Relaxed surfaces of N3Hf2Mg (C2/m)

Miller indices refer to the conventional cell with roughly a = 5.5 Å, b = 9.5 Å, c = 5.5 Å, beta = 109.5°. A slab's termination, or an adsorbate's site, needn't be the most stable one. Unless it was free, the lattice is the bulk crystal's, which may come from another functional.

A (131) slab with H added as an adsorbate (1 H, 16 Hf, 8 Mg and 24 N atoms), relaxed in r2SCAN with the first 24 atoms held:
49
Lattice="7.0868 0 0 2.8297 8.498 0 0 0 21.7652" pbc="T T F"
N 5.683 2.886 6.221
N 1.421 4.208 6.245
N 4.301 5.654 6.228
N 0.063 0.033 6.29
Mg 4.974 0.7 6.296
N 2.79 1.436 6.283
Mg 2.141 6.411 6.283
N 7.026 7.07 6.277
Hf 7.751 2.115 6.373
Hf 3.558 3.559 6.378
Hf 6.396 4.969 6.386
Hf 4.956 7.775 6.364
N 4.97 0.745 8.477
N 0.71 2.124 8.453
Mg 5.673 2.824 8.525
N 3.565 3.547 8.456
Hf 8.522 4.319 8.536
N 6.349 4.951 8.466
Mg 4.251 5.682 8.515
N 2.155 6.378 8.491
Hf 7.126 7.094 8.532
N 4.953 7.79 8.453
Hf 2.895 1.399 8.57
Hf 9.852 8.473 8.57
Hf 4.915 0.653 10.743
Hf 3.468 3.537 10.725
Hf 6.436 4.98 10.695
Hf 9.172 6.37 10.735
N 0.015 0.012 10.8
N 2.846 1.442 10.769
Mg 0.733 2.127 10.774
N 5.663 2.84 10.813
N 8.49 4.227 10.793
N 4.249 5.664 10.813
N 7.06 7.08 10.779
Mg 4.97 7.814 10.785
Hf 5.721 2.849 12.902
N 3.6 3.541 12.948
Hf 4.258 5.689 12.905
Hf 9.904 8.495 12.888
N 4.981 0.759 12.982
N 7.776 2.073 13.032
Mg 8.494 4.263 12.994
N 6.311 4.935 12.972
N 2.189 6.395 12.983
Mg 7.069 7.052 13.004
N 4.907 7.81 13.028
Hf 2.813 1.403 13.173
H 2.948 1.514 15.056

A (131) slab with H added as an adsorbate (1 H, 16 Hf, 8 Mg and 24 N atoms), relaxed in r2SCAN with the first 24 atoms held:
49
Lattice="7.0868 0 0 2.8297 8.498 0 0 0 21.7652" pbc="T T F"
N 5.683 2.886 6.221
N 1.421 4.208 6.245
N 4.301 5.654 6.228
N 0.063 0.033 6.29
Mg 4.974 0.7 6.296
N 2.79 1.436 6.283
Mg 2.141 6.411 6.283
N 7.026 7.07 6.277
Hf 7.751 2.115 6.373
Hf 3.558 3.559 6.378
Hf 6.396 4.969 6.386
Hf 4.956 7.775 6.364
N 4.97 0.745 8.477
N 0.71 2.124 8.453
Mg 5.673 2.824 8.525
N 3.565 3.547 8.456
Hf 8.522 4.319 8.536
N 6.349 4.951 8.466
Mg 4.251 5.682 8.515
N 2.155 6.378 8.491
Hf 7.126 7.094 8.532
N 4.953 7.79 8.453
Hf 2.895 1.399 8.57
Hf 9.852 8.473 8.57
Hf 3.474 3.547 10.693
Hf 6.43 4.976 10.698
N 9.898 8.483 10.745
Hf 4.964 0.657 10.752
N 2.815 1.402 10.816
Mg 7.776 2.093 10.769
N 5.664 2.835 10.816
N 8.494 4.24 10.777
N 4.252 5.666 10.825
Hf 9.198 6.387 10.785
N 7.079 7.08 10.769
Mg 4.922 7.791 10.783
Hf 2.792 1.404 12.898
Hf 5.712 2.838 12.906
Hf 4.261 5.672 12.921
N 4.937 0.758 12.983
N 7.771 2.07 13.022
N 3.582 3.52 12.987
Mg 8.486 4.256 12.975
N 6.31 4.925 12.968
N 2.179 6.378 12.963
Mg 7.049 7.056 13.001
N 4.899 7.804 13.038
Hf 9.887 8.471 13.213
H 9.756 8.468 15.095

A (131) slab with S added as an adsorbate (16 Hf, 8 Mg, 24 N and 1 S atoms), relaxed in r2SCAN with the first 24 atoms held:
49
Lattice="7.0868 0 0 2.8297 8.498 0 0 0 21.7652" pbc="T T F"
N 5.683 2.886 6.221
N 1.421 4.208 6.245
N 4.301 5.654 6.228
N 0.063 0.033 6.29
Mg 4.974 0.7 6.296
N 2.79 1.436 6.283
Mg 2.141 6.411 6.283
N 7.026 7.07 6.277
Hf 7.751 2.115 6.373
Hf 3.558 3.559 6.378
Hf 6.396 4.969 6.386
Hf 4.956 7.775 6.364
N 4.97 0.745 8.477
N 0.71 2.124 8.453
Mg 5.673 2.824 8.525
N 3.565 3.547 8.456
Hf 8.522 4.319 8.536
N 6.349 4.951 8.466
Mg 4.251 5.682 8.515
N 2.155 6.378 8.491
Hf 7.126 7.094 8.532
N 4.953 7.79 8.453
Hf 2.895 1.399 8.57
Hf 9.852 8.473 8.57
Hf 3.545 3.561 10.749
N 8.501 4.263 10.727
N 7.099 7.077 10.745
N 0.012 0.009 10.822
Hf 4.955 0.708 10.758
N 2.805 1.403 10.802
Mg 7.752 2.161 10.786
N 5.645 2.856 10.815
Hf 6.363 4.953 10.768
N 4.25 5.643 10.815
Hf 2.142 6.362 10.794
Mg 4.953 7.745 10.806
N 3.481 3.446 12.829
N 6.394 4.959 12.818
Hf 7.06 0.021 12.921
Hf 2.805 1.409 12.901
N 4.956 0.781 13.024
Mg 8.495 4.252 12.988
N 2.212 6.386 12.991
Mg 7.075 7.046 13.002
N 7.752 2.084 13.081
N 4.903 7.786 13.076
Hf 5.678 2.928 13.249
Hf 4.278 5.668 13.239
S 4.882 4.289 15.255

A (131) slab with S added as an adsorbate (16 Hf, 8 Mg, 24 N and 1 S atoms), relaxed in r2SCAN with the first 24 atoms held:
49
Lattice="7.0868 0 0 2.8297 8.498 0 0 0 21.7652" pbc="T T F"
N 5.683 2.886 6.221
N 1.421 4.208 6.245
N 4.301 5.654 6.228
N 0.063 0.033 6.29
Mg 4.974 0.7 6.296
N 2.79 1.436 6.283
Mg 2.141 6.411 6.283
N 7.026 7.07 6.277
Hf 7.751 2.115 6.373
Hf 3.558 3.559 6.378
Hf 6.396 4.969 6.386
Hf 4.956 7.775 6.364
N 4.97 0.745 8.477
N 0.71 2.124 8.453
Mg 5.673 2.824 8.525
N 3.565 3.547 8.456
Hf 8.522 4.319 8.536
N 6.349 4.951 8.466
Mg 4.251 5.682 8.515
N 2.155 6.378 8.491
Hf 7.126 7.094 8.532
N 4.953 7.79 8.453
Hf 2.895 1.399 8.57
Hf 9.852 8.473 8.57
N 2.865 1.446 10.705
Hf 6.428 4.977 10.711
N 7.086 0.019 10.8
Hf 4.908 0.678 10.785
Mg 0.745 2.127 10.81
N 5.66 2.846 10.829
Hf 3.477 3.532 10.762
N 8.494 4.233 10.792
N 4.247 5.662 10.815
Hf 9.184 6.368 10.752
N 7.071 7.085 10.777
Mg 4.979 7.831 10.816
Hf 0.023 0.009 12.916
N 5.017 0.755 12.935
N 3.612 3.569 12.923
Hf 4.269 5.703 12.927
N 7.764 2.085 13.037
Hf 5.732 2.852 12.951
Mg 8.5 4.266 13.033
N 6.319 4.939 12.968
N 2.194 6.404 12.975
Mg 7.076 7.066 13.041
N 4.901 7.799 13.019
Hf 2.834 1.431 13.423
S 3.085 1.54 15.666

A (131) slab (16 Hf, 8 Mg and 24 N atoms), relaxed in r2SCAN with the first 24 atoms held:
48
Lattice="7.0868 0 0 2.8297 8.498 0 0 0 21.7652" pbc="T T F"
N 5.683 2.886 6.221
N 1.421 4.208 6.245
N 4.301 5.654 6.228
N 0.063 0.033 6.29
Mg 4.974 0.7 6.296
N 2.79 1.436 6.283
Mg 2.141 6.411 6.283
N 7.026 7.07 6.277
Hf 7.751 2.115 6.373
Hf 3.558 3.559 6.378
Hf 6.396 4.969 6.386
Hf 4.956 7.775 6.364
N 4.97 0.745 8.477
N 0.71 2.124 8.453
Mg 5.673 2.824 8.525
N 3.565 3.547 8.456
Hf 8.522 4.319 8.536
N 6.349 4.951 8.466
Mg 4.251 5.682 8.515
N 2.155 6.378 8.491
Hf 7.126 7.094 8.532
N 4.953 7.79 8.453
Hf 2.895 1.399 8.57
Hf 9.852 8.473 8.57
Hf 4.937 0.638 10.725
Mg 7.785 2.131 10.741
Hf 3.472 3.553 10.691
Hf 6.437 4.98 10.69
Hf 9.163 6.363 10.728
N 0.02 0.004 10.8
N 2.806 1.408 10.813
N 5.661 2.833 10.813
N 8.488 4.214 10.79
N 4.248 5.664 10.812
N 7.049 7.076 10.776
Mg 4.952 7.774 10.75
Hf 2.813 1.399 12.889
Hf 5.708 2.843 12.893
Hf 4.243 5.676 12.901
Hf 9.889 8.483 12.881
N 4.949 0.751 13.024
N 7.774 2.068 13.047
N 3.585 3.518 12.986
Mg 8.484 4.26 12.969
N 6.304 4.925 12.977
N 2.172 6.384 12.99
Mg 7.057 7.042 12.983
N 4.896 7.801 13.041

A (10-1) slab with H added as an adsorbate (1 H, 16 Hf, 8 Mg and 24 N atoms), relaxed in r2SCAN with the first 24 atoms held:
49
Lattice="6.342 0 0 0 9.5048 0 0 0 21.7343" pbc="T T F"
N 1.626 1.543 6.212
N 4.748 1.56 6.24
N 4.748 7.945 6.24
N 1.626 7.961 6.212
Mg 0.02 3.191 6.284
Hf 3.168 3.167 6.349
N 1.661 4.752 6.278
N 4.687 4.752 6.28
Mg 0.02 6.314 6.284
Hf 3.168 6.338 6.349
Hf 0.034 0 6.361
Hf 3.17 0 6.385
N 0.029 0 8.449
N 3.161 3.165 8.444
N 3.161 6.34 8.444
N 3.177 0 8.461
Mg 1.59 1.602 8.505
Hf 4.798 1.627 8.52
N 0.027 3.163 8.476
Hf 1.533 4.752 8.535
Hf 4.79 4.752 8.536
N 0.027 6.342 8.476
Mg 1.59 7.903 8.505
Hf 4.798 7.877 8.52
Hf 3.237 -0.001 10.694
Hf 6.32 -0.001 10.708
Hf 6.288 3.139 10.734
N 4.775 4.751 10.741
Hf 6.288 6.364 10.734
N 1.597 1.589 10.798
N 4.743 1.588 10.761
Mg 3.194 3.181 10.764
N 1.58 4.752 10.777
Mg 3.194 6.323 10.764
N 1.597 7.915 10.798
N 4.743 7.916 10.762
Hf 1.612 1.586 12.889
Hf 1.591 4.751 12.862
Hf 1.612 7.918 12.89
N 0.086 9.503 12.945
Mg 4.754 1.561 12.972
N 0.042 3.182 12.955
N 3.141 3.21 13.014
N 0.04 6.32 12.954
N 3.141 6.293 13.015
Mg 4.754 7.942 12.974
N 3.11 9.503 12.952
Hf 4.708 4.753 13.174
H 4.9 4.754 15.05

A (10-1) slab with H added as an adsorbate (1 H, 16 Hf, 8 Mg and 24 N atoms), relaxed in r2SCAN with the first 24 atoms held:
49
Lattice="6.342 0 0 0 9.5048 0 0 0 21.7343" pbc="T T F"
N 1.626 1.543 6.212
N 4.748 1.56 6.24
N 4.748 7.945 6.24
N 1.626 7.961 6.212
Mg 0.02 3.191 6.284
Hf 3.168 3.167 6.349
N 1.661 4.752 6.278
N 4.687 4.752 6.28
Mg 0.02 6.314 6.284
Hf 3.168 6.338 6.349
Hf 0.034 0 6.361
Hf 3.17 0 6.385
N 0.029 0 8.449
N 3.161 3.165 8.444
N 3.161 6.34 8.444
N 3.177 0 8.461
Mg 1.59 1.602 8.505
Hf 4.798 1.627 8.52
N 0.027 3.163 8.476
Hf 1.533 4.752 8.535
Hf 4.79 4.752 8.536
N 0.027 6.342 8.476
Mg 1.59 7.903 8.505
Hf 4.798 7.877 8.52
Hf 0.004 0.014 10.748
Hf 3.194 0.034 10.724
N 1.588 1.574 10.737
Hf 0.024 3.09 10.726
Mg 3.176 6.357 10.736
Hf 6.316 6.373 10.716
N 4.751 7.935 10.738
N 4.757 1.576 10.752
Mg 3.159 3.122 10.76
N 4.758 4.748 10.781
N 1.591 4.75 10.776
N 1.601 7.921 10.8
Hf 1.604 4.743 12.856
Hf 4.731 4.741 12.868
Hf 1.605 7.908 12.903
N 0.077 9.491 12.932
N 3.104 9.501 12.943
Mg 4.749 1.563 12.985
N 0.012 3.201 12.955
N 3.151 3.215 13.001
N 0.024 6.305 12.984
N 3.147 6.296 13.007
Mg 4.748 7.944 12.954
Hf 1.608 1.569 13.197
H 1.544 1.589 15.08

A (10-1) slab with S added as an adsorbate (16 Hf, 8 Mg, 24 N and 1 S atoms), relaxed in r2SCAN with the first 24 atoms held:
49
Lattice="6.342 0 0 0 9.5048 0 0 0 21.7343" pbc="T T F"
N 1.626 1.543 6.212
N 4.748 1.56 6.24
N 4.748 7.945 6.24
N 1.626 7.961 6.212
Mg 0.02 3.191 6.284
Hf 3.168 3.167 6.349
N 1.661 4.752 6.278
N 4.687 4.752 6.28
Mg 0.02 6.314 6.284
Hf 3.168 6.338 6.349
Hf 0.034 0 6.361
Hf 3.17 0 6.385
N 0.029 0 8.449
N 3.161 3.165 8.444
N 3.161 6.34 8.444
N 3.177 0 8.461
Mg 1.59 1.602 8.505
Hf 4.798 1.627 8.52
N 0.027 3.163 8.476
Hf 1.533 4.752 8.535
Hf 4.79 4.752 8.536
N 0.027 6.342 8.476
Mg 1.59 7.903 8.505
Hf 4.798 7.877 8.52
Hf 3.237 0 10.693
Hf 6.323 0 10.681
N 1.611 1.586 10.792
N 4.748 1.593 10.75
Hf 6.318 3.148 10.767
Mg 3.166 3.216 10.816
N 1.535 4.752 10.777
N 4.772 4.752 10.789
Mg 3.166 6.289 10.816
Hf 6.318 6.357 10.767
N 1.611 7.919 10.792
N 4.748 7.912 10.75
N 0.064 3.072 12.839
N 0.064 6.433 12.839
N 0.103 0 12.942
N 3.139 0 12.929
Hf 1.617 1.578 12.895
Hf 1.617 7.927 12.895
Mg 4.779 1.541 12.978
Mg 4.779 7.964 12.978
N 3.121 3.239 13.097
N 3.121 6.266 13.097
Hf 1.473 4.752 13.213
Hf 4.677 4.752 13.199
S 6.148 4.752 15.204

A (10-1) slab with S added as an adsorbate (16 Hf, 8 Mg, 24 N and 1 S atoms), relaxed in r2SCAN with the first 24 atoms held:
49
Lattice="6.342 0 0 0 9.5048 0 0 0 21.7343" pbc="T T F"
N 1.626 1.543 6.212
N 4.748 1.56 6.24
N 4.748 7.945 6.24
N 1.626 7.961 6.212
Mg 0.02 3.191 6.284
Hf 3.168 3.167 6.349
N 1.661 4.752 6.278
N 4.687 4.752 6.28
Mg 0.02 6.314 6.284
Hf 3.168 6.338 6.349
Hf 0.034 0 6.361
Hf 3.17 0 6.385
N 0.029 0 8.449
N 3.161 3.165 8.444
N 3.161 6.34 8.444
N 3.177 0 8.461
Mg 1.59 1.602 8.505
Hf 4.798 1.627 8.52
N 0.027 3.163 8.476
Hf 1.533 4.752 8.535
Hf 4.79 4.752 8.536
N 0.027 6.342 8.476
Mg 1.59 7.903 8.505
Hf 4.798 7.877 8.52
N 4.764 1.563 10.721
Hf 6.334 3.131 10.725
Hf 0.051 6.431 10.742
N 1.584 7.939 10.691
N 4.771 7.94 10.741
N 1.602 1.58 10.82
Mg 3.179 3.147 10.755
N 1.59 4.753 10.782
N 4.778 4.751 10.775
Mg 3.159 6.393 10.785
Hf 0.016 9.487 10.792
Hf 3.185 9.463 10.754
N 0.068 0.047 12.906
N 3.12 0.03 12.908
Hf 1.617 4.766 12.88
Hf 4.731 4.783 12.879
N 0.003 6.283 12.925
Hf 1.621 1.576 12.952
Mg 4.756 1.567 12.983
N 0.03 3.207 12.962
N 3.152 3.213 13.005
N 3.17 6.272 12.982
Mg 4.747 7.953 13.059
Hf 1.606 7.931 13.405
S 1.542 7.987 15.662

A (10-1) slab (16 Hf, 8 Mg and 24 N atoms), relaxed in r2SCAN with the first 24 atoms held:
48
Lattice="6.342 0 0 0 9.5048 0 0 0 21.7343" pbc="T T F"
N 1.626 1.543 6.212
N 4.748 1.56 6.24
N 4.748 7.945 6.24
N 1.626 7.961 6.212
Mg 0.02 3.191 6.284
Hf 3.168 3.167 6.349
N 1.661 4.752 6.278
N 4.687 4.752 6.28
Mg 0.02 6.314 6.284
Hf 3.168 6.338 6.349
Hf 0.034 0 6.361
Hf 3.17 0 6.385
N 0.029 0 8.449
N 3.161 3.165 8.444
N 3.161 6.34 8.444
N 3.177 0 8.461
Mg 1.59 1.602 8.505
Hf 4.798 1.627 8.52
N 0.027 3.163 8.476
Hf 1.533 4.752 8.535
Hf 4.79 4.752 8.536
N 0.027 6.342 8.476
Mg 1.59 7.903 8.505
Hf 4.798 7.877 8.52
Hf 3.223 0 10.703
Hf 6.312 0 10.701
Hf 6.303 3.129 10.715
Mg 3.168 3.151 10.732
Mg 3.168 6.354 10.732
Hf 6.303 6.376 10.715
N 1.595 1.587 10.79
N 4.734 1.587 10.76
N 1.58 4.752 10.776
N 4.729 4.752 10.787
N 1.595 7.918 10.79
N 4.734 7.918 10.76
Hf 1.591 1.586 12.888
Hf 1.588 4.752 12.851
Hf 4.724 4.752 12.876
Hf 1.591 7.919 12.888
N 0.072 0 12.953
N 3.101 0 12.959
Mg 4.739 1.562 12.953
N 0.011 3.191 12.998
N 3.134 3.209 13.023
N 0.011 6.314 12.998
N 3.134 6.296 13.023
Mg 4.739 7.943 12.953
